Relaxed structures: amorphous Hf39La30Ti18Sc13 oxide

A learned potential made each cell by melting and quenching, and DFT then relaxed it at 0 K.

A cell of the glass, with its volume free (Hf14La11O64Sc5Ti6), relaxed in r2SCAN+rVV10:
100
Lattice="11.1947 0 0 0 11.1947 0 0 0 11.1947" pbc="T T T"
O 1.663 3.244 0.028
O 8.994 6.797 0.259
Sc 7.66 5.261 0.394
O 6.327 10.766 0.472
O 0.042 9.26 0.638
Hf 2.754 1.697 0.748
La 6.308 2.012 0.692
O 0.883 0.718 0.847
O 5.837 4.656 1.011
Hf 4.553 9.93 1.15
O 0.182 6.833 1.419
La 8.849 10.391 1.654
O 3.033 8.535 1.807
O 4.458 0.76 1.891
O 10.841 2.978 1.941
La 1.426 4.721 2.057
O 8.241 5.17 2.249
O 8.02 8.22 2.201
O 3.738 5.636 2.258
Hf 9.496 6.754 2.444
Sc 1.086 8.49 2.501
O 2.395 2.339 2.599
Sc 0.559 1.167 2.897
O 6.887 1.935 2.85
Hf 5.519 4.933 2.993
O 5.231 9.516 3.062
O 1.309 10.421 3.131
O 9.836 0.757 3.185
La 9.068 3.331 3.358
O 10.418 8.455 3.355
O 5.678 6.885 3.467
Sc 3.73 7.683 3.516
Hf 5.705 0.408 3.6
O 10.684 5.36 3.635
O 7.44 10.515 3.574
O 1.767 6.964 3.745
Hf 6.999 8.493 3.879
O 4.747 3.33 4.001
O 2.002 4.201 4.437
O 8.548 6.943 4.426
O 7.06 4.632 4.492
Hf 2.982 2.509 4.638
O 3.803 0.445 4.659
O 1.288 1.324 4.846
O 3.125 8.917 4.977
Hf 1.945 10.458 5.037
Hf 0.915 5.73 5.187
Ti 10.153 8.363 5.186
La 9.221 0.253 5.444
O 8.821 2.564 5.539
O 8.484 9.198 5.467
O 6.239 0.746 5.551
O 11.187 9.869 5.59
O 6.382 7.833 5.789
Hf 7.414 6.094 5.922
La 6.333 3.052 5.988
O 10.974 7.125 6.112
Sc 4.6 0.249 6.615
O 3.998 2.379 6.595
O 0.1 4.38 6.563
O 5.525 5.357 6.553
O 2.409 5.936 6.743
O 10.811 1.4 7.127
O 2.434 10.946 7.128
Hf 9.843 3.21 7.182
O 8.125 4.497 7.227
Hf 7.365 8.987 7.224
O 8.37 7.167 7.428
Ti 4.06 5.855 7.503
O 5.549 9.799 7.457
O 8.26 10.758 7.469
Ti 1.134 0.864 7.903
O 8.454 2.212 8.502
O 1.964 2.336 8.518
O 4.77 0.7 8.648
O 4.295 7.204 8.631
O 6.01 3.208 8.67
La 1.155 4.929 8.732
Hf 4.034 2.573 8.761
O 3.648 4.648 8.864
Ti 7.656 3.813 9.001
La 3.826 9.424 8.997
O 10.328 3.927 9.091
O 7.816 8.906 9.323
La 7.339 0.181 9.362
O 10.795 6.985 9.412
O 0.48 0.133 9.464
Hf 8.739 7.177 9.454
O 7.37 5.695 9.601
O 1.698 8.803 9.996
O 4.246 2.403 10.776
O 1.875 6.18 10.753
Ti 0.594 7.496 10.833
La 10.479 2.328 10.877
O 8.075 3.462 10.877
O 4.791 8.509 10.939
Ti 1.165 10.397 10.892
La 4.187 6.28 11.043
O 3.037 10.863 11.082
O 8.761 0.751 11.159

A cell of the glass, with its volume free (Hf14La10O63Sc4Ti7), relaxed in r2SCAN+rVV10:
98
Lattice="11.0678 0 0 0 11.0678 0 0 0 11.0678" pbc="T T T"
O 2.029 2.005 0.125
O 3.904 10.435 0.202
Sc 7.607 10.572 0.249
O 6.202 0.885 0.647
Hf 7.412 2.832 0.617
O 10.891 3.614 0.581
O 8.642 1.297 0.77
O 3.738 4.756 0.915
O 7.677 5.004 0.861
O 3.037 7.523 0.949
Ti 1.529 3.665 1.063
O 6.181 9.054 1.063
La 1.909 9.547 1.105
La 10.761 1.172 1.183
O 9.05 9.557 1.227
O 11.058 7.937 1.294
Hf 6.738 7.08 1.37
La 9.938 5.568 1.543
O 1.408 5.466 1.68
Hf 5.022 10.829 1.927
Sc 4.873 3.455 2.079
O 4.249 1.594 2.318
O 6.822 3.109 2.569
Hf 3.369 6.029 2.585
O 5.341 6.449 2.597
O 1.109 2.72 2.686
O 8.229 7.351 2.65
O 0.169 10.475 2.695
Hf 9.962 8.763 2.906
O 3.379 10.099 2.928
O 9.56 3.674 3.09
O 3.661 4.213 3.447
O 6.329 10.739 3.465
O 10.337 6.656 3.578
La 2.752 1.67 4.063
O 2.459 7.056 4.083
O 8.839 1.119 4.195
Hf 7.895 3.029 4.308
Ti 10.895 3.404 4.395
O 8.839 9.569 4.42
Sc 2.612 9.111 4.453
O 0.563 8.764 4.553
Ti 7.476 0 4.753
La 7.813 6.835 4.933
Hf 0.559 6.799 5.028
O 0.575 1.964 5.124
O 1.035 4.713 5.078
O 6.098 8.297 5.232
O 6.662 1.761 5.329
O 6.991 4.581 5.269
La 10.72 10.909 5.318
O 2.276 10.86 5.412
O 9.523 3.491 5.651
O 3.268 2.765 6.063
O 9.887 6.992 6.147
O 3.539 8.703 6.199
Ti 2.204 4.118 6.503
O 7.145 10.291 6.6
Ti 5.495 9.152 6.655
La 5.513 3.414 6.782
O 3.589 5.268 6.835
O 1.281 6.769 7.079
O 0.624 10.241 7.333
Hf 2.668 10.422 7.405
O 4.652 10.76 7.446
O 9.328 0.709 7.486
Hf 3.263 7.158 7.564
O 1.052 3.624 7.833
O 5.306 7.807 7.86
La 9.627 3.121 8.051
Hf 10.519 6.933 8.061
Ti 7.559 0.077 8.227
O 6.778 1.672 8.33
O 9.075 5.584 8.438
O 10.011 8.709 8.646
O 2.423 0.866 8.723
O 6.018 4.771 8.679
O 2.759 8.838 8.714
Hf 10.656 10.922 8.846
O 3.758 3.098 8.871
O 11.056 1.775 9.418
Ti 1.816 2.546 9.392
O 3.406 6.405 9.443
O 6.408 10.278 9.488
La 4.757 1.068 9.723
O 8.83 10.595 9.72
Hf 7.572 5.44 9.833
O 8.265 3.535 9.95
Hf 4.394 4.661 10.017
O 0.121 6.837 10.043
La 4.771 8.49 10.14
O 1.993 4.345 10.251
O 5.822 6.377 10.689
Hf 9.953 8.536 10.728
O 0.245 10.204 10.657
Sc 1.862 6.302 10.85
O 8.397 7.211 10.799
O 5.537 3.237 11.036

A cell of the glass, with its volume free (Hf14La11O64Sc5Ti6), relaxed in r2SCAN+rVV10:
100
Lattice="10.9778 0 0 0 10.9778 0 0 0 10.9778" pbc="T T T"
Ti 8.417 5.564 0.302
La 1.402 6.18 0.383
O 9.856 2.307 0.892
Ti 7.694 2.375 0.885
Hf 4.822 4.314 0.86
Hf 2.48 2.046 1.092
O 9.992 5.154 1.115
O 7.679 9.064 1.054
La 10.124 10.538 1.162
O 1.562 0.21 1.298
O 1.095 3.577 1.396
O 5.918 2.317 1.459
O 1.458 8.348 1.555
O 3.767 9.38 1.567
O 3.369 5.771 1.79
La 5.77 10.588 1.772
O 8.004 0.798 1.852
O 7.521 6.191 2.01
O 3.443 3.39 2.339
O 8.185 3.513 2.334
O 9.861 8.269 2.371
O 3.735 0.954 2.513
Hf 10.361 3.652 2.646
Hf 7.909 7.962 2.739
O 5.6 4.557 2.779
O 0.895 6.084 2.84
Hf 2.52 10.276 2.983
Ti 0.489 7.917 3.107
O 6.185 8.757 3.199
Ti 2.255 4.753 3.298
La 4.532 7.083 3.314
Hf 5.039 2.551 3.429
O 0.53 9.922 3.359
Sc 8.047 1.576 3.769
O 9.964 1.994 3.837
Hf 7.364 4.956 3.816
O 5.992 0.793 3.992
O 0.985 3.689 4.054
O 9.425 4.721 4.297
O 3.119 8.647 4.272
O 6.838 3.126 4.586
O 3.085 5.599 4.622
O 8.247 7.058 4.557
O 2.533 0.012 4.856
O 3.862 2.856 4.981
O 6.002 5.91 5.039
O 0.302 7.774 4.986
O 8.336 0.035 5.124
Sc 9.91 6.417 5.534
La 10.817 10.343 5.519
O 5.724 9.166 5.814
Hf 6.415 10.962 5.837
Sc 2.756 1.616 5.993
La 10.208 3.169 6.084
Hf 3.609 9.483 6.087
O 0.725 1.405 6.381
La 4.627 4.562 6.393
O 4.386 0.334 6.63
O 0.096 5.274 6.808
La 7.063 7.355 6.797
O 1.789 9.538 7.027
La 1.641 7.113 7.229
O 9.632 7.644 7.181
O 8.413 5.236 7.303
O 4.02 7.853 7.356
O 8.418 2.562 7.494
O 6.89 0.323 7.722
O 9.974 10.482 7.797
O 2.905 2.352 7.886
O 3.074 5.375 7.935
O 5.665 3.129 7.973
O 5.968 5.744 8.184
La 1.175 0.531 8.631
Hf 7.335 3.991 8.586
Sc 10.024 5.706 8.578
O 7.721 8.728 8.581
Hf 8.563 0.849 8.675
Hf 9.799 8.778 8.949
La 4.983 1.146 8.99
Hf 4.414 6.756 9.122
O 0.235 7.244 9.141
O 10.273 1.934 9.174
Sc 2.66 3.793 9.232
O 0.728 4.609 9.602
O 9.081 4.312 9.835
O 3.117 10.874 9.838
O 7.472 2.049 10.002
O 2.785 7.744 9.963
O 8.86 10.334 10.145
O 8.813 6.959 10.224
O 0.453 9.705 10.202
O 1.47 2.254 10.274
O 3.79 5.228 10.332
O 5.728 7.683 10.301
Ti 7.014 8.989 10.274
Ti 10.758 3.141 10.45
O 5.986 10.447 10.39
O 3.912 2.742 10.774
O 6.727 4.515 10.886
Hf 2.419 9.414 10.95

A cell of the glass, with its volume free (Hf14La11O66Sc5Ti7), relaxed in r2SCAN+rVV10:
103
Lattice="11.0092 0 0 0 11.0092 0 0 0 11.0092" pbc="T T T"
O 6.488 7.128 0.086
O 4.258 8.869 0.055
O 9.567 1.052 0.325
O 10.671 6.804 0.286
La 3.034 10.953 0.262
Hf 8.67 2.915 0.402
O 3.889 2.235 0.472
Ti 5.871 9.196 0.635
O 5.557 0 0.96
O 10.289 3.834 1.134
O 4.83 5.507 1.069
O 9.771 9.184 1.099
Hf 0.651 8.343 1.176
O 0.9 10.505 1.368
O 7.447 4.804 1.63
Hf 9.481 5.718 1.674
Ti 10.178 10.977 1.707
La 3.032 4.041 1.876
O 2.162 7.264 1.944
Sc 5.259 1.664 2.147
O 7.509 2.136 2.137
O 8.134 7.211 2.134
Hf 6.155 6.52 2.183
O 1.252 2.25 2.424
O 5.669 8.455 2.447
O 8.296 10.275 2.609
O 3.59 0.849 2.934
O 0.988 4.874 2.881
O 10.642 7.15 2.86
Ti 10.949 3.418 3.024
O 5.285 3.491 3.075
O 9.863 1.253 3.174
Hf 9.152 8.515 3.255
Ti 7.89 0.83 3.436
O 9.363 4.506 3.398
Sc 7.415 3.881 3.498
O 10.859 9.605 3.623
Ti 1.699 6.553 3.651
O 6.098 0.627 3.935
O 3.395 5.889 3.948
O 6.407 5.699 4.052
Hf 2.099 1.56 4.194
La 4.451 9.791 4.209
O 2.92 3.307 4.323
O 2.141 8.141 4.606
O 8.016 2.398 4.817
O 0.228 2.735 4.833
Hf 4.555 4.366 4.805
O 2.333 10.644 4.832
O 8.635 7.838 5.082
Ti 0.917 9.539 5.109
O 8.312 0.094 5.239
Ti 9.854 1.475 5.373
O 0.938 5.851 5.422
O 5.368 8.195 5.705
O 5.42 2.89 5.799
O 10.864 0.032 5.882
Hf 6.923 6.811 5.933
Hf 6.567 1.204 6.092
O 8.401 5.399 6.235
O 4.783 0.08 6.345
O 2.114 1.751 6.379
O 5.433 5.529 6.384
Hf 10.227 6.348 6.405
O 0.125 8.361 6.393
Sc 1.426 3.703 6.557
La 3.169 6.828 6.578
O 3.304 4.461 6.705
La 8.954 9.609 6.91
O 9.59 2.048 7.039
O 10.557 4.619 7.325
O 2.285 9.648 7.536
Hf 3.197 0.567 7.618
O 7.46 7.864 7.595
O 7.138 10.946 7.629
O 6.945 2.54 7.683
Sc 8.57 3.824 7.68
Hf 5.339 3.95 7.725
La 5.479 9.094 8.065
O 4.309 2.243 8.327
O 10.108 7.138 8.323
O 1.69 6.695 8.483
O 4.377 7.227 8.462
Hf 0.856 8.562 8.485
O 1.339 3.297 8.559
O 6.994 4.921 8.597
O 10.325 9.886 8.832
La 10.834 1.259 8.953
O 4.39 10.832 9.194
O 2.07 1.002 9.423
O 9.386 3.068 9.515
La 6.283 1.002 9.629
O 4.609 4.565 9.553
La 0.103 5.043 9.639
Sc 3.026 3.082 9.718
La 8.624 7.837 10.09
O 6.969 9.593 10.171
La 3.355 6.724 10.383
O 1.551 8.682 10.414
Hf 6.451 5.034 10.55
O 6.78 3.031 10.725
O 8.646 5.409 10.668
O 2.143 4.611 10.821

A cell of the glass, with its volume free (Hf14La11O64Sc5Ti6), relaxed in r2SCAN+rVV10:
100
Lattice="11.0302 0 0 0 11.0302 0 0 0 11.0302" pbc="T T T"
O 3.502 1.183 -0.001
O 0.608 4.398 0.069
Hf 7.334 5.4 0.287
Sc 2.805 7.411 0.381
O 3.304 5.529 0.463
Hf 0.571 9.41 0.542
Sc 8.332 8.4 0.706
Ti 4.039 10.647 0.747
O 5.753 0.346 0.846
La 1.445 2.042 0.812
Sc 5.623 2.578 0.926
Ti 10.798 5.736 0.859
O 11.014 0.192 1.456
O 7.009 7.157 1.602
O 8.094 10.281 1.586
O 7.004 4.09 1.747
La 8.848 2.529 1.811
O 10.13 8.63 1.846
O 9.51 4.832 1.915
O 1.667 8.778 2.22
O 4.189 2.902 2.276
O 0.856 6.17 2.256
O 3.727 7.523 2.277
O 5.101 9.487 2.365
O 3.135 10.996 2.429
O 6.759 1.816 2.552
La 3.01 5.009 2.875
Hf 9.759 10.437 2.908
Hf 6.507 10.945 2.907
O 1.623 2.695 3.118
Hf 5.661 7.493 3.122
Ti 3.253 9.199 3.229
O 5.147 5.679 3.578
Hf 0.635 7.67 3.652
Sc 3.471 1.656 3.77
Sc 9.261 4.955 4.004
O 8.172 10.944 4.034
O 8.685 2.993 4.071
La 6.241 3.671 4.121
O 10.609 0.83 4.273
O 5.199 0.648 4.442
O 10.507 9.278 4.367
O 6.815 8.511 4.476
O 1.959 6.506 4.603
O 10.196 6.667 4.625
O 4.352 8.423 4.677
O 1.951 9.202 4.68
O 10.948 4.248 4.768
Hf 0.746 2.417 4.963
O 3.916 3.4 4.968
O 2.116 0.901 5.124
O 7.709 5.385 5.195
Hf 0.664 10.516 5.674
La 8.787 8.197 5.78
La 8.675 1.305 5.978
Ti 5.666 9.209 5.988
Hf 0.736 5.596 6.105
O 6.628 2.546 6.253
O 6.867 10.514 6.368
O 1.537 3.576 6.495
Hf 5.394 1.03 6.581
La 2.838 7.991 6.661
O 4.26 10.197 6.705
O 0.005 1.364 6.805
O 0.517 7.572 6.76
O 9.885 10.112 6.806
Hf 3.557 3.909 6.938
O 2.622 5.774 7.005
O 3.765 1.907 7.321
La 7.541 4.944 7.527
O 5.688 8.078 7.463
O 1.401 10.086 7.559
O 8.479 7.066 7.686
O 9.002 2.934 7.836
O 5.146 4.835 7.789
O 10.71 5.23 7.791
Hf 10.619 10.987 8.524
O 5.806 0.741 8.588
La 0.58 3.36 8.694
La 3.164 0.173 8.763
La 10.394 7.289 8.845
O 8.673 0.508 9.02
O 2.902 3.907 9.02
Ti 5.653 8.13 9.33
O 1.056 1.012 9.515
Ti 8.649 2.478 9.584
O 3.866 7.343 9.556
Hf 4.285 5.208 9.707
O 8.243 4.312 9.922
O 6.243 6.49 9.912
O 10.469 9.528 9.909
O 7.326 9.003 10.042
O 4.933 9.772 10.092
Hf 6.833 11.024 10.054
O 10.106 2.369 10.592
O 5.616 4.149 10.69
O 7.373 1.871 10.838
O 0.813 7.384 10.924
O 9.177 6.64 11.008
O 2.526 9.645 10.997

A cell of the glass, with its volume free (Hf14La10O63Sc4Ti7), relaxed in r2SCAN+rVV10:
98
Lattice="11.1199 0 0 0 11.1199 0 0 0 11.1199" pbc="T T T"
O 3.025 11.11 0.138
O 3.093 2.72 0.239
O 0.526 1.21 0.277
Hf 1.431 7.397 0.332
La 5.586 3.713 0.411
O 2.772 5.803 0.826
O 0.635 4.017 0.856
O 7.51 8.19 0.985
O 7.894 3.859 1.193
Hf 3.679 9.574 1.226
O 8.804 1.016 1.294
O 5.65 10.226 1.293
O 11.049 7.045 1.518
Sc 10.425 10.923 1.472
Hf 2.153 1.308 1.564
La 8.729 6.211 1.688
O 5.895 1.919 2.08
O 5.296 5.235 2.051
O 2.387 8.177 2.07
O 4.828 8.113 2.441
Ti 6.577 8.696 2.411
Hf 3.765 6.363 2.451
O 3.601 0.063 2.597
O 0.929 0.125 2.665
Ti 5.392 0.396 2.822
Hf 0.633 4.182 2.797
O 9.892 9.379 2.815
O 10.314 2.831 2.99
O 2.003 2.703 3.073
La 8.105 2.446 3.163
O 2.09 5.562 3.411
O 10.387 5.6 3.559
O 7.269 7.518 3.62
O 6.836 10.233 3.562
La 0.575 7.789 3.68
O 7.781 5.02 4.065
O 5.186 0.71 4.631
La 0.457 1.389 4.617
O 4.277 6.228 4.604
Hf 9.269 9.705 4.627
O 9.209 0.632 4.677
Hf 6.338 6.232 4.925
Ti 9.284 5.749 5.062
O 9.792 7.644 5.095
O 0.858 3.886 5.306
Hf 2.605 4.797 5.293
O 0.041 10.017 5.432
O 3.095 9.291 5.594
Sc 6.028 10.155 5.555
O 3.948 3.393 5.784
O 2.052 6.801 5.774
O 5.642 8.085 5.867
Ti 3.745 7.704 5.956
Sc 4.047 1.425 6.15
O 9.381 4.249 6.111
O 7.871 9.779 6.14
O 2.21 0.789 6.28
O 7.866 6.323 6.269
O 5.783 5.116 6.7
O 10.8 1.923 6.802
Hf 1.517 10.061 6.845
O 7.316 2.414 6.869
O 5.658 0.297 7.114
La 9.012 0.692 7.238
Hf 0.066 3.755 7.338
Hf 7.687 4.413 7.438
O 2.421 4.789 7.364
O 10.857 5.77 7.65
O 3.659 7.45 7.819
Hf 4.38 4.182 7.878
Sc 1.52 6.655 7.878
La 7.641 8.1 7.913
O 0.803 8.481 7.869
Ti 6.195 1.763 8.197
O 4.207 2.162 8.155
O 0.326 10.972 8.325
O 3.108 10.18 8.357
O 9.429 3.759 8.632
O 8.786 10.004 8.657
O 6.226 3.618 8.827
O 7.878 5.866 8.837
Ti 4.095 8.826 9.051
O 5.861 9.11 9.149
O 1.036 3.275 9.161
Ti 9.697 5.805 9.241
O 9.667 7.623 9.291
La 2.113 1.051 9.408
O 7.35 1.205 9.427
Hf 10.663 9.382 9.388
O 3.958 4.722 9.73
O 1.244 6.158 9.842
Hf 2.126 4.361 10.573
O 3.596 8.318 10.727
O 1.02 9.151 10.711
La 7.543 10.434 10.805
O 9.71 5.278 10.923
La 9.798 2.876 11.044
O 9.692 9.961 11.06
